Relaxed structures from a DFT study of Al substituting for Si at the coincidence interface of tetragonal WSi2(110) with Ti-terminated TiN(111)

They can include metastable forms and reference structures, such as a clean host or a free molecule. Learned potentials proposed many of the starting structures, and made any amorphous part.

A periodic cell (AlN27Si47Ti36W24), relaxed in r2SCAN with the first 30 atoms held:
135
Lattice="9.0291 0 0 4.4596 7.8509 0 1.1133 0.648 23.2139" pbc="T T T"
N 1.393 0.815 18.825
N 4.409 0.815 18.827
N 7.416 0.819 18.832
N 2.883 3.438 18.827
N 5.902 3.44 18.822
N 8.902 3.415 18.766
N 4.371 6.05 18.832
N 7.362 6.061 18.766
N 10.405 6.061 18.758
Ti 8.887 5.177 19.726
Ti 10.403 2.574 19.937
Ti 7.372 7.781 19.937
Ti 4.415 2.574 20.029
Ti 7.415 2.587 19.98
Ti 5.908 5.177 19.98
Ti 11.872 5.18 19.973
Ti 10.364 7.771 19.973
Ti 13.375 7.789 20.056
Si 8.938 2.495 22.19
Si 11.162 3.832 22.215
Si 6.611 3.853 22.22
Si 6.58 6.546 22.19
Si 11.195 6.52 22.194
Si 8.841 7.819 22.215
W 6.651 1.257 22.339
W 4.374 5.169 22.339
W 8.888 5.178 22.281
W 2.152 1.257 22.361
Si 4.374 2.55 22.499
Si 13.404 7.806 22.52
Si 6.665 1.26 1.336
W 8.912 2.568 1.34
Si 6.656 3.878 1.296
Si 11.161 3.875 1.337
Si 4.384 5.179 1.336
Si 8.889 5.178 1.291
W 6.631 6.487 1.339
Si 8.878 7.797 1.337
Si 2.137 1.248 1.394
W 4.415 2.574 1.369
W 11.129 6.482 1.371
Si 13.411 7.81 1.4
W 1.027 0.601 3.627
W 5.54 0.6 3.618
Si 3.289 1.918 3.634
Si 7.794 1.921 3.615
Si 5.518 3.215 3.63
Si 10.022 3.216 3.614
W 3.255 4.526 3.619
W 7.768 4.525 3.609
Si 5.517 5.834 3.615
Si 10.016 5.833 3.622
Si 7.744 7.131 3.614
Si 12.255 7.136 3.627
Si 2.148 1.253 5.887
Si 6.65 1.253 5.902
W 4.396 2.562 5.893
W 8.911 2.559 5.883
Si 6.644 3.871 5.881
Si 11.17 3.873 5.9
Si 4.371 5.168 5.902
Si 8.877 5.17 5.879
W 6.623 6.489 5.883
W 11.139 6.487 5.871
Si 8.881 7.805 5.9
Si 13.399 7.802 5.887
W 1.031 0.603 8.124
W 7.766 4.524 8.105
Si 10.026 5.839 8.119
Si 12.243 7.129 8.109
W 5.538 0.595 8.165
Si 3.272 1.908 8.212
Si 7.778 1.919 8.192
Si 5.502 3.206 8.228
Si 10.036 3.211 8.176
W 3.25 4.526 8.165
Si 5.508 5.821 8.192
Si 7.746 7.146 8.176
Si 8.878 5.171 10.218
Si 13.362 7.781 10.201
W 4.337 2.527 10.439
W 8.937 2.545 10.397
W 6.623 6.519 10.397
W 11.123 6.478 10.37
Si 2.086 1.218 10.525
Al 6.644 3.871 10.501
Si 11.139 3.911 10.508
Si 8.899 7.759 10.508
Si 6.699 1.207 10.553
Si 4.355 5.234 10.552
Ti 8.871 5.168 12.687
Ti 13.409 7.81 12.672
Ti 7.407 2.55 12.782
Ti 10.458 2.566 12.758
Ti 5.871 5.189 12.782
Ti 11.913 5.176 12.794
Ti 7.393 7.833 12.758
Ti 10.379 7.811 12.794
Ti 4.418 2.578 12.997
N 8.927 1.692 13.908
N 7.388 4.305 13.909
N 10.407 4.307 13.902
N 5.876 6.934 13.908
N 8.88 6.929 13.902
N 11.899 6.931 13.909
N 2.898 1.691 13.975
N 5.931 1.683 13.97
N 4.388 4.334 13.97
Ti 1.409 0.825 15.116
Ti 7.418 0.815 15.131
Ti 8.91 3.446 15.073
Ti 10.383 6.049 15.079
Ti 4.367 6.054 15.131
Ti 7.393 6.052 15.072
Ti 4.411 0.802 15.161
Ti 2.872 3.446 15.161
Ti 5.918 3.45 15.167
N 8.891 5.18 16.328
N 4.402 2.567 16.406
N 7.417 2.55 16.369
N 10.41 2.55 16.367
N 5.876 5.197 16.369
N 11.912 5.198 16.368
N 7.355 7.799 16.367
N 10.399 7.798 16.368
N 13.392 7.8 16.369
Ti 2.906 1.696 17.65
Ti 8.921 1.696 17.606
Ti 7.375 4.297 17.573
Ti 10.424 4.303 17.57
Ti 5.875 6.926 17.606
Ti 8.885 6.946 17.57
Ti 11.884 6.921 17.616
Ti 5.903 1.692 17.663
Ti 4.383 4.304 17.663

A periodic cell (AlN27Si47Ti36W24), relaxed in r2SCAN with the first 30 atoms held:
135
Lattice="9.0291 0 0 4.4596 7.8509 0 1.1133 0.648 23.2139" pbc="T T T"
N 1.393 0.815 18.825
N 4.409 0.815 18.827
N 7.416 0.819 18.832
N 2.883 3.438 18.827
N 5.902 3.44 18.822
N 8.902 3.415 18.766
N 4.371 6.05 18.832
N 7.362 6.061 18.766
N 10.405 6.061 18.758
Ti 8.887 5.177 19.726
Ti 10.403 2.574 19.937
Ti 7.372 7.781 19.937
Ti 4.415 2.574 20.029
Ti 7.415 2.587 19.98
Ti 5.908 5.177 19.98
Ti 11.872 5.18 19.973
Ti 10.364 7.771 19.973
Ti 13.375 7.789 20.056
Si 8.938 2.495 22.19
Si 11.162 3.832 22.215
Si 6.611 3.853 22.22
Si 6.58 6.546 22.19
Si 11.195 6.52 22.194
Si 8.841 7.819 22.215
W 6.651 1.257 22.339
W 4.374 5.169 22.339
W 8.888 5.178 22.281
W 2.152 1.257 22.361
Si 4.374 2.55 22.499
Si 13.404 7.806 22.52
Si 6.668 1.262 1.336
W 8.915 2.57 1.34
Si 6.659 3.88 1.295
Si 11.164 3.877 1.337
Si 4.387 5.181 1.336
Si 8.892 5.179 1.291
W 6.634 6.489 1.34
Si 8.881 7.799 1.337
Si 2.14 1.25 1.393
W 4.418 2.576 1.369
W 11.132 6.484 1.371
Si 13.414 7.812 1.401
W 1.033 0.605 3.628
W 5.546 0.602 3.619
Si 3.295 1.922 3.633
Si 7.8 1.925 3.616
Si 5.525 3.219 3.631
Si 10.028 3.219 3.615
W 3.26 4.531 3.62
W 7.774 4.528 3.61
Si 5.523 5.838 3.616
Si 10.02 5.836 3.621
Si 7.749 7.135 3.615
Si 12.26 7.139 3.626
Si 2.16 1.26 5.891
Si 6.658 1.261 5.902
W 4.407 2.569 5.889
W 8.916 2.569 5.884
Si 6.655 3.877 5.886
Si 11.18 3.875 5.9
Si 4.382 5.171 5.902
Si 8.883 5.173 5.878
W 6.635 6.489 5.884
W 11.146 6.491 5.878
Si 8.888 7.813 5.9
Si 13.407 7.807 5.882
W 1.069 0.626 8.093
W 7.757 4.518 8.135
Si 10.034 5.844 8.122
Si 12.239 7.127 8.101
W 5.543 0.612 8.17
Si 3.286 1.916 8.22
Si 7.805 1.902 8.197
Si 5.521 3.216 8.215
Si 10.044 3.223 8.175
W 3.266 4.522 8.17
Si 5.506 5.852 8.197
Si 7.76 7.147 8.175
Si 8.912 5.191 10.227
Al 13.368 7.783 10.191
W 4.397 2.562 10.446
W 8.916 2.614 10.398
W 6.673 6.467 10.397
W 11.102 6.465 10.372
Si 2.071 1.209 10.528
Si 6.711 1.189 10.542
Si 6.668 3.885 10.507
Si 11.159 3.905 10.513
Si 4.345 5.252 10.541
Si 8.903 7.779 10.512
Ti 7.38 2.567 12.748
Ti 5.873 5.156 12.748
Ti 8.874 5.17 12.704
Ti 13.396 7.802 12.731
Ti 10.44 2.562 12.755
Ti 11.91 5.171 12.792
Ti 7.38 7.819 12.755
Ti 10.374 7.81 12.793
Ti 4.399 2.566 13.003
N 8.915 1.695 13.904
N 7.383 4.302 13.906
N 10.405 4.303 13.903
N 5.873 6.922 13.904
N 8.877 6.929 13.903
N 11.89 6.925 13.911
N 2.883 1.682 13.972
N 5.923 1.683 13.967
N 4.385 4.327 13.966
Ti 1.406 0.823 15.123
Ti 7.412 0.819 15.132
Ti 8.904 3.438 15.071
Ti 4.368 6.046 15.132
Ti 10.385 6.049 15.084
Ti 7.384 6.052 15.07
Ti 4.402 0.796 15.161
Ti 2.862 3.442 15.161
Ti 5.915 3.448 15.161
N 8.887 5.178 16.327
N 7.413 2.549 16.368
N 10.405 2.548 16.367
N 4.399 2.565 16.405
N 5.873 5.194 16.368
N 11.91 5.195 16.369
N 7.351 7.796 16.367
N 10.395 7.797 16.369
N 13.387 7.797 16.367
Ti 2.904 1.695 17.65
Ti 8.92 1.695 17.608
Ti 7.373 4.296 17.57
Ti 10.422 4.302 17.569
Ti 5.874 6.925 17.608
Ti 8.883 6.945 17.57
Ti 11.883 6.921 17.618
Ti 5.901 1.691 17.662
Ti 4.381 4.303 17.662

A periodic cell (AlN27Si47Ti36W24), relaxed in r2SCAN with the first 30 atoms held:
135
Lattice="9.0291 0 0 4.4596 7.8509 0 1.1133 0.648 23.2139" pbc="T T T"
N 1.393 0.815 18.825
N 4.409 0.815 18.827
N 7.416 0.819 18.832
N 2.883 3.438 18.827
N 5.902 3.44 18.822
N 8.902 3.415 18.766
N 4.371 6.05 18.832
N 7.362 6.061 18.766
N 10.405 6.061 18.758
Ti 8.887 5.177 19.726
Ti 10.403 2.574 19.937
Ti 7.372 7.781 19.937
Ti 4.415 2.574 20.029
Ti 7.415 2.587 19.98
Ti 5.908 5.177 19.98
Ti 11.872 5.18 19.973
Ti 10.364 7.771 19.973
Ti 13.375 7.789 20.056
Si 8.938 2.495 22.19
Si 11.162 3.832 22.215
Si 6.611 3.853 22.22
Si 6.58 6.546 22.19
Si 11.195 6.52 22.194
Si 8.841 7.819 22.215
W 6.651 1.257 22.339
W 4.374 5.169 22.339
W 8.888 5.178 22.281
W 2.152 1.257 22.361
Si 4.374 2.55 22.499
Si 13.404 7.806 22.52
Si 6.664 1.263 1.336
W 8.911 2.571 1.34
Si 6.655 3.882 1.296
Si 11.16 3.878 1.337
Si 4.383 5.182 1.336
Si 8.888 5.181 1.292
W 6.63 6.49 1.339
Si 8.877 7.8 1.337
Si 2.136 1.252 1.394
W 4.413 2.577 1.37
W 11.128 6.485 1.371
Si 13.41 7.814 1.401
W 1.024 0.608 3.629
W 5.538 0.606 3.617
Si 3.287 1.925 3.635
Si 7.792 1.927 3.615
Si 5.516 3.222 3.631
Si 10.021 3.223 3.614
W 3.252 4.533 3.618
W 7.766 4.531 3.611
Si 5.514 5.841 3.615
Si 10.014 5.84 3.624
Si 7.742 7.138 3.612
Si 12.253 7.143 3.627
Si 2.147 1.262 5.889
Si 6.647 1.263 5.899
W 4.394 2.572 5.89
W 8.908 2.57 5.886
Si 6.643 3.88 5.886
Si 11.169 3.881 5.898
Si 4.368 5.176 5.899
Si 8.872 5.178 5.88
W 6.622 6.495 5.881
W 11.135 6.495 5.874
Si 8.876 7.814 5.899
Si 13.395 7.81 5.89
W 1.035 0.612 8.133
W 5.515 0.604 8.137
W 7.745 4.529 8.139
Si 10.024 5.848 8.118
Si 12.23 7.147 8.125
Si 3.268 1.923 8.217
Si 7.783 1.92 8.191
Si 5.508 3.213 8.234
Si 10.032 3.226 8.17
W 3.252 4.537 8.15
Si 5.497 5.838 8.176
Si 7.744 7.153 8.175
Si 8.903 5.202 10.222
Si 13.359 7.802 10.205
W 4.333 2.605 10.446
W 8.933 2.605 10.389
W 11.123 6.45 10.377
W 6.631 6.495 10.391
Si 2.083 1.228 10.529
Al 6.686 1.234 10.524
Si 6.671 3.882 10.522
Si 11.14 3.92 10.504
Si 4.346 5.257 10.535
Si 8.919 7.794 10.523
Ti 8.884 5.169 12.695
Ti 13.399 7.808 12.666
Ti 7.405 2.584 12.785
Ti 10.458 2.564 12.759
Ti 5.877 5.164 12.754
Ti 11.924 5.16 12.79
Ti 7.383 7.82 12.759
Ti 10.379 7.787 12.822
Ti 4.427 2.552 12.996
N 8.928 1.692 13.904
N 7.394 4.309 13.914
N 10.415 4.302 13.904
N 5.876 6.924 13.902
N 8.881 6.923 13.91
N 11.904 6.921 13.912
N 2.896 1.681 13.972
N 5.941 1.676 13.977
N 4.396 4.32 13.966
Ti 1.408 0.821 15.115
Ti 7.422 0.817 15.13
Ti 8.918 3.441 15.077
Ti 4.374 6.049 15.125
Ti 7.393 6.049 15.073
Ti 10.39 6.039 15.088
Ti 4.413 0.798 15.165
Ti 2.874 3.438 15.159
Ti 5.92 3.442 15.166
N 8.892 5.177 16.331
N 7.42 2.548 16.37
N 10.413 2.546 16.367
N 4.404 2.564 16.406
N 5.877 5.193 16.368
N 11.917 5.192 16.368
N 7.355 7.797 16.367
N 10.401 7.795 16.371
N 13.395 7.794 16.366
Ti 2.906 1.695 17.65
Ti 8.923 1.693 17.606
Ti 7.376 4.295 17.573
Ti 10.424 4.302 17.571
Ti 5.876 6.924 17.607
Ti 8.886 6.944 17.573
Ti 11.886 6.92 17.616
Ti 5.904 1.69 17.664
Ti 4.384 4.303 17.662

A periodic cell (AlN27Si47Ti36W24), relaxed in r2SCAN with the first 30 atoms held:
135
Lattice="9.0291 0 0 4.4596 7.8509 0 1.1133 0.648 23.2139" pbc="T T T"
N 1.393 0.815 18.825
N 4.409 0.815 18.827
N 7.416 0.819 18.832
N 2.883 3.438 18.827
N 5.902 3.44 18.822
N 8.902 3.415 18.766
N 4.371 6.05 18.832
N 7.362 6.061 18.766
N 10.405 6.061 18.758
Ti 8.887 5.177 19.726
Ti 10.403 2.574 19.937
Ti 7.372 7.781 19.937
Ti 4.415 2.574 20.029
Ti 7.415 2.587 19.98
Ti 5.908 5.177 19.98
Ti 11.872 5.18 19.973
Ti 10.364 7.771 19.973
Ti 13.375 7.789 20.056
Si 8.938 2.495 22.19
Si 11.162 3.832 22.215
Si 6.611 3.853 22.22
Si 6.58 6.546 22.19
Si 11.195 6.52 22.194
Si 8.841 7.819 22.215
W 6.651 1.257 22.339
W 4.374 5.169 22.339
W 8.888 5.178 22.281
W 2.152 1.257 22.361
Si 4.374 2.55 22.499
Si 13.404 7.806 22.52
Si 6.671 1.263 1.336
W 8.918 2.571 1.34
Si 6.662 3.881 1.296
Si 11.167 3.878 1.337
Si 4.39 5.182 1.336
Si 8.896 5.181 1.29
W 6.638 6.49 1.34
Si 8.885 7.8 1.337
Si 2.144 1.251 1.394
W 4.421 2.577 1.369
W 11.136 6.485 1.372
Si 13.418 7.813 1.4
W 1.039 0.607 3.628
W 5.552 0.607 3.619
Si 3.301 1.924 3.634
Si 7.807 1.927 3.616
Si 5.53 3.221 3.629
Si 10.035 3.222 3.613
W 3.267 4.532 3.619
W 7.781 4.531 3.609
Si 5.529 5.841 3.616
Si 10.028 5.839 3.624
Si 7.756 7.138 3.613
Si 12.267 7.142 3.625
Si 2.169 1.265 5.888
Si 6.666 1.261 5.898
W 4.414 2.572 5.893
W 8.927 2.572 5.883
Si 6.664 3.882 5.879
Si 11.186 3.881 5.904
Si 4.386 5.177 5.898
Si 8.893 5.179 5.878
W 6.643 6.496 5.883
W 11.154 6.495 5.872
Si 8.897 7.815 5.904
Si 13.414 7.811 5.887
W 1.041 0.61 8.105
W 7.776 4.53 8.127
Si 10.049 5.853 8.115
Si 12.266 7.143 8.115
W 5.558 0.608 8.165
Si 3.303 1.927 8.231
Si 7.799 1.923 8.177
Si 5.535 3.225 8.207
Si 10.057 3.216 8.191
W 3.27 4.539 8.165
Si 5.521 5.838 8.177
Si 7.76 7.162 8.191
Si 8.934 5.205 10.218
Si 13.418 7.814 10.203
W 4.469 2.605 10.437
W 8.9 2.607 10.398
W 6.658 6.458 10.398
W 11.153 6.496 10.371
Al 2.139 1.25 10.516
Si 6.732 1.199 10.536
Si 6.698 3.903 10.497
Si 11.177 3.901 10.527
Si 4.364 5.267 10.536
Si 8.909 7.798 10.526
Ti 7.368 2.567 12.75
Ti 5.867 5.147 12.75
Ti 8.865 5.165 12.692
Ti 13.402 7.805 12.668
Ti 10.42 2.58 12.79
Ti 11.914 5.179 12.796
Ti 7.386 7.794 12.79
Ti 10.382 7.81 12.796
Ti 4.379 2.555 12.994
N 8.91 1.691 13.905
N 7.38 4.3 13.907
N 10.4 4.311 13.909
N 5.867 6.919 13.905
N 8.88 6.922 13.909
N 11.893 6.927 13.912
N 2.873 1.677 13.978
N 5.914 1.682 13.966
N 4.379 4.32 13.966
Ti 1.402 0.821 15.12
Ti 7.414 0.817 15.126
Ti 8.896 3.442 15.076
Ti 7.383 6.043 15.076
Ti 10.378 6.046 15.083
Ti 4.367 6.05 15.126
Ti 4.397 0.799 15.165
Ti 2.862 3.436 15.165
Ti 5.909 3.444 15.157
N 8.886 5.177 16.33
N 7.409 2.548 16.367
N 10.403 2.547 16.369
N 4.397 2.564 16.406
N 5.871 5.191 16.367
N 11.91 5.194 16.368
N 7.349 7.794 16.369
N 10.394 7.798 16.368
N 13.384 7.795 16.367
Ti 8.918 1.694 17.605
Ti 7.372 4.295 17.572
Ti 10.422 4.302 17.572
Ti 5.873 6.925 17.606
Ti 8.883 6.944 17.572
Ti 11.882 6.92 17.616
Ti 2.903 1.694 17.652
Ti 5.901 1.691 17.662
Ti 4.381 4.303 17.661

A periodic cell (AlN27Si47Ti36W24), relaxed in r2SCAN with the first 30 atoms held:
135
Lattice="9.0291 0 0 4.4596 7.8509 0 1.1133 0.648 23.2139" pbc="T T T"
N 1.393 0.815 18.825
N 4.409 0.815 18.827
N 7.416 0.819 18.832
N 2.883 3.438 18.827
N 5.902 3.44 18.822
N 8.902 3.415 18.766
N 4.371 6.05 18.832
N 7.362 6.061 18.766
N 10.405 6.061 18.758
Ti 8.887 5.177 19.726
Ti 10.403 2.574 19.937
Ti 7.372 7.781 19.937
Ti 4.415 2.574 20.029
Ti 7.415 2.587 19.98
Ti 5.908 5.177 19.98
Ti 11.872 5.18 19.973
Ti 10.364 7.771 19.973
Ti 13.375 7.789 20.056
Si 8.938 2.495 22.19
Si 11.162 3.832 22.215
Si 6.611 3.853 22.22
Si 6.58 6.546 22.19
Si 11.195 6.52 22.194
Si 8.841 7.819 22.215
W 6.651 1.257 22.339
W 4.374 5.169 22.339
W 8.888 5.178 22.281
W 2.152 1.257 22.361
Si 4.374 2.55 22.499
Si 13.404 7.806 22.52
Si 6.668 1.265 1.335
W 8.916 2.573 1.34
Si 6.66 3.883 1.296
Si 11.164 3.88 1.337
Si 4.387 5.184 1.336
Si 8.893 5.183 1.291
W 6.635 6.492 1.34
Si 8.882 7.802 1.338
Si 2.141 1.253 1.394
W 4.418 2.579 1.369
W 11.133 6.487 1.372
Si 13.415 7.815 1.401
W 1.034 0.61 3.63
W 5.546 0.61 3.618
Si 3.295 1.928 3.635
Si 7.801 1.931 3.615
Si 5.524 3.224 3.631
Si 10.03 3.226 3.613
W 3.261 4.536 3.618
W 7.775 4.535 3.611
Si 5.524 5.844 3.616
Si 10.022 5.843 3.624
Si 7.751 7.142 3.613
Si 12.261 7.146 3.627
Si 2.16 1.268 5.894
Si 6.659 1.267 5.899
W 4.406 2.576 5.891
W 8.921 2.575 5.881
Si 6.657 3.885 5.881
Si 11.18 3.884 5.901
Si 4.379 5.179 5.896
Si 8.888 5.183 5.881
W 6.635 6.501 5.887
W 11.148 6.499 5.874
Si 8.888 7.819 5.901
Si 13.409 7.817 5.889
W 1.047 0.627 8.138
W 5.562 0.629 8.137
W 7.766 4.527 8.135
Si 10.039 5.871 8.129
Si 12.258 7.145 8.114
Si 3.296 1.921 8.244
Si 7.794 1.926 8.176
Si 5.522 3.232 8.213
Si 10.047 3.229 8.175
W 3.259 4.538 8.151
Si 5.509 5.845 8.171
Si 7.757 7.157 8.19
Si 8.915 5.215 10.22
Si 13.375 7.801 10.206
W 8.914 2.584 10.391
W 6.605 6.485 10.389
W 11.177 6.478 10.376
Si 6.692 1.192 10.547
W 4.406 2.652 10.451
Si 6.685 3.905 10.499
Si 11.152 3.92 10.508
Si 4.355 5.258 10.531
Al 8.888 7.809 10.51
Si 2.104 1.222 10.552
Ti 7.38 2.565 12.747
Ti 8.875 5.184 12.686
Ti 13.399 7.798 12.674
Ti 10.437 2.562 12.761
Ti 5.869 5.14 12.752
Ti 11.92 5.154 12.792
Ti 7.354 7.808 12.793
Ti 10.404 7.798 12.823
Ti 4.399 2.538 13.001
N 8.916 1.689 13.902
N 7.387 4.301 13.903
N 10.405 4.303 13.902
N 5.864 6.915 13.91
N 8.879 6.927 13.909
N 11.903 6.917 13.918
N 2.878 1.676 13.978
N 5.93 1.676 13.972
N 4.387 4.31 13.97
Ti 1.4 0.821 15.124
Ti 7.42 0.818 15.133
Ti 8.904 3.439 15.067
Ti 4.369 6.043 15.126
Ti 7.388 6.044 15.073
Ti 10.381 6.041 15.084
Ti 4.404 0.791 15.168
Ti 2.865 3.431 15.161
Ti 5.915 3.438 15.16
N 8.888 5.173 16.328
N 7.415 2.547 16.368
N 10.405 2.546 16.368
N 4.399 2.562 16.406
N 5.874 5.189 16.368
N 11.911 5.19 16.368
N 7.35 7.793 16.37
N 10.398 7.793 16.37
N 13.388 7.791 16.37
Ti 8.92 1.693 17.606
Ti 7.373 4.293 17.571
Ti 10.422 4.3 17.57
Ti 5.874 6.923 17.607
Ti 8.884 6.943 17.573
Ti 11.883 6.919 17.616
Ti 2.905 1.693 17.651
Ti 5.902 1.689 17.663
Ti 4.382 4.302 17.663

A slab (AlN27Si47Ti36W24, net moment 5.4 μB), relaxed in r2SCAN with the first 30 atoms held:
135
Lattice="9.0291 0 0 4.4596 7.8509 0 0 0 33.88" pbc="T T F"
N 1.391 0.818 12.52
N 4.408 0.818 12.522
N 7.414 0.821 12.527
N 2.881 3.44 12.522
N 5.901 3.442 12.517
N 8.901 3.417 12.461
N 4.369 6.053 12.527
N 7.361 6.063 12.461
N 10.404 6.063 12.454
Ti 8.886 5.18 13.422
Ti 10.402 2.576 13.632
Ti 7.371 7.783 13.632
Ti 4.413 2.576 13.725
Ti 7.414 2.59 13.675
Ti 5.907 5.179 13.675
Ti 11.871 5.183 13.668
Ti 10.363 7.774 13.668
Ti 13.374 7.792 13.751
Si 8.937 2.497 15.885
Si 11.16 3.834 15.91
Si 6.61 3.855 15.916
Si 6.579 6.549 15.885
Si 11.193 6.523 15.89
Si 8.839 7.822 15.91
W 6.65 1.259 16.034
W 4.373 5.172 16.034
W 8.887 5.18 15.976
W 2.151 1.26 16.056
Si 4.372 2.553 16.194
Si 13.402 7.808 16.215
Ti 4.402 2.57 6.504
Ti 7.402 2.569 6.503
Ti 10.422 2.563 6.503
Ti 5.883 5.179 6.503
Ti 8.899 5.187 6.504
Ti 11.905 5.185 6.503
Ti 7.37 7.808 6.504
Ti 10.382 7.802 6.503
Ti 13.394 7.803 6.501
N 2.9 1.696 7.611
N 5.909 1.693 7.612
N 8.916 1.693 7.608
N 4.384 4.313 7.612
N 7.395 4.312 7.606
N 10.406 4.309 7.605
N 5.869 6.928 7.608
N 8.88 6.931 7.605
N 11.896 6.931 7.609
Ti 1.398 0.821 8.82
Ti 4.408 0.822 8.82
Ti 7.418 0.822 8.826
Ti 2.886 3.438 8.82
Ti 5.894 3.438 8.82
Ti 8.904 3.436 8.802
Ti 4.372 6.055 8.826
Ti 7.379 6.057 8.802
Ti 10.393 6.057 8.802
N 8.891 5.183 10.043
N 4.398 2.567 10.084
N 7.404 2.555 10.064
N 10.417 2.555 10.064
N 5.872 5.187 10.064
N 11.913 5.187 10.065
N 7.36 7.806 10.064
N 10.388 7.808 10.065
N 13.386 7.799 10.071
Ti 2.906 1.699 11.334
Ti 5.899 1.695 11.348
Ti 8.918 1.697 11.312
Ti 4.381 4.303 11.348
Ti 7.372 4.299 11.268
Ti 10.421 4.304 11.27
Ti 5.874 6.928 11.312
Ti 8.883 6.947 11.27
Ti 11.88 6.923 11.316
Si 5.532 0.598 18.247
Si 7.78 1.913 18.246
W 10.026 3.22 18.249
Si 3.245 4.527 18.246
Si 7.77 4.53 18.207
Si 5.5 5.832 18.246
Si 10.005 5.831 18.203
W 7.745 7.14 18.249
Si 1.035 0.61 18.314
Si 3.252 1.901 18.305
W 5.529 3.226 18.279
W 12.244 7.134 18.283
W 2.143 1.255 20.543
W 6.656 1.255 20.529
Si 4.401 2.569 20.546
Si 8.908 2.572 20.527
Si 6.64 3.872 20.541
Si 11.141 3.872 20.524
W 4.372 5.18 20.528
W 8.887 5.181 20.523
Si 6.633 6.489 20.527
Si 11.132 6.488 20.544
Si 8.865 7.788 20.525
Si 13.372 7.792 20.546
Si 1.021 0.603 22.811
Si 5.537 0.602 22.814
Si 3.268 1.909 22.817
Si 7.774 1.906 22.816
W 5.517 3.217 22.792
W 10.029 3.217 22.788
Si 3.25 4.527 22.8
Si 7.77 4.53 22.803
Si 5.494 5.832 22.798
Si 10.007 5.833 22.809
W 7.747 7.145 22.792
W 12.256 7.143 22.792
W 2.144 1.26 25.045
W 6.67 1.263 25.042
W 4.371 5.179 25.016
W 8.892 5.179 25.043
Si 4.408 2.562 25.117
Si 8.909 2.566 25.093
Si 6.633 3.872 25.094
Si 11.149 3.869 25.084
Si 6.627 6.492 25.075
Si 11.14 6.503 25.116
Si 8.863 7.794 25.123
Si 13.379 7.791 25.095
W 10.026 3.216 27.221
W 5.506 3.285 27.243
W 7.694 7.113 27.229
W 12.312 7.102 27.243
Si 3.261 4.533 27.343
Si 5.471 5.82 27.314
Si 1.038 0.633 27.359
Si 3.239 1.875 27.393
Si 7.713 1.869 27.407
Si 7.801 4.528 27.359
Si 9.967 5.827 27.393
Al 5.54 0.605 27.521

A slab (AlN27Si47Ti36W24, net moment 5.3 μB), relaxed in r2SCAN with the first 30 atoms held:
135
Lattice="9.0291 0 0 4.4596 7.8509 0 0 0 33.88" pbc="T T F"
N 1.391 0.818 12.52
N 4.408 0.818 12.522
N 7.414 0.821 12.527
N 2.881 3.44 12.522
N 5.901 3.442 12.517
N 8.901 3.417 12.461
N 4.369 6.053 12.527
N 7.361 6.063 12.461
N 10.404 6.063 12.454
Ti 8.886 5.18 13.422
Ti 10.402 2.576 13.632
Ti 7.371 7.783 13.632
Ti 4.413 2.576 13.725
Ti 7.414 2.59 13.675
Ti 5.907 5.179 13.675
Ti 11.871 5.183 13.668
Ti 10.363 7.774 13.668
Ti 13.374 7.792 13.751
Si 8.937 2.497 15.885
Si 11.16 3.834 15.91
Si 6.61 3.855 15.916
Si 6.579 6.549 15.885
Si 11.193 6.523 15.89
Si 8.839 7.822 15.91
W 6.65 1.259 16.034
W 4.373 5.172 16.034
W 8.887 5.18 15.976
W 2.151 1.26 16.056
Si 4.372 2.553 16.194
Si 13.402 7.808 16.215
Ti 4.403 2.571 6.504
Ti 7.401 2.569 6.502
Ti 10.422 2.562 6.503
Ti 5.883 5.178 6.502
Ti 8.899 5.188 6.503
Ti 11.904 5.186 6.502
Ti 7.369 7.808 6.503
Ti 10.382 7.801 6.502
Ti 13.395 7.804 6.501
N 2.901 1.696 7.611
N 5.909 1.693 7.611
N 8.916 1.693 7.607
N 4.384 4.313 7.611
N 7.395 4.312 7.605
N 10.406 4.309 7.604
N 5.869 6.928 7.607
N 8.88 6.932 7.604
N 11.896 6.931 7.609
Ti 1.398 0.821 8.82
Ti 4.408 0.823 8.82
Ti 7.418 0.823 8.826
Ti 2.886 3.438 8.82
Ti 5.894 3.438 8.819
Ti 8.904 3.436 8.802
Ti 4.372 6.055 8.826
Ti 7.378 6.057 8.802
Ti 10.393 6.057 8.801
N 8.891 5.183 10.043
N 4.398 2.567 10.084
N 7.404 2.555 10.063
N 10.416 2.556 10.064
N 5.872 5.187 10.064
N 11.913 5.187 10.065
N 7.36 7.807 10.064
N 10.388 7.808 10.065
N 13.386 7.799 10.071
Ti 2.906 1.699 11.334
Ti 5.899 1.695 11.347
Ti 8.918 1.697 11.312
Ti 4.38 4.303 11.348
Ti 7.372 4.299 11.268
Ti 10.421 4.304 11.27
Ti 5.873 6.928 11.312
Ti 8.883 6.947 11.269
Ti 11.88 6.923 11.316
Si 5.532 0.597 18.248
Si 7.78 1.913 18.248
W 10.027 3.219 18.247
Si 3.245 4.527 18.248
Si 7.77 4.53 18.207
Si 5.499 5.831 18.248
Si 10.005 5.831 18.205
W 7.745 7.14 18.247
Si 1.034 0.61 18.314
Si 3.252 1.901 18.305
W 5.529 3.226 18.277
W 12.244 7.134 18.28
W 2.142 1.254 20.543
W 6.657 1.252 20.527
Si 4.399 2.568 20.545
Si 8.909 2.574 20.527
Si 6.641 3.873 20.541
Si 11.142 3.873 20.527
W 4.37 5.182 20.527
W 8.887 5.181 20.519
Si 6.631 6.486 20.527
Si 11.132 6.487 20.545
Si 8.865 7.787 20.527
Si 13.372 7.79 20.546
Si 1.018 0.6 22.812
Si 5.531 0.615 22.82
Si 3.261 1.906 22.825
Si 7.779 1.907 22.806
W 5.532 3.228 22.764
W 10.026 3.22 22.789
Si 3.26 4.517 22.82
Si 7.767 4.528 22.806
Si 5.494 5.833 22.806
Si 10.005 5.831 22.804
W 7.745 7.139 22.789
W 12.253 7.139 22.789
W 6.691 1.236 25.05
W 4.373 5.219 25.05
W 8.882 5.177 25.048
W 2.114 1.238 25.056
Al 4.382 2.558 25.1
Si 8.906 2.571 25.096
Si 6.603 3.851 25.111
Si 11.143 3.86 25.092
Si 6.628 6.486 25.096
Si 11.137 6.49 25.098
Si 8.854 7.794 25.092
Si 13.373 7.791 25.098
W 10.026 3.223 27.233
W 7.748 7.138 27.233
W 12.253 7.139 27.241
W 5.549 3.238 27.299
Si 1.054 0.621 27.384
Si 5.564 0.646 27.359
Si 3.233 1.89 27.378
Si 7.761 1.881 27.379
Si 3.303 4.531 27.359
Si 7.801 4.548 27.384
Si 5.462 5.831 27.379
Si 9.979 5.816 27.384
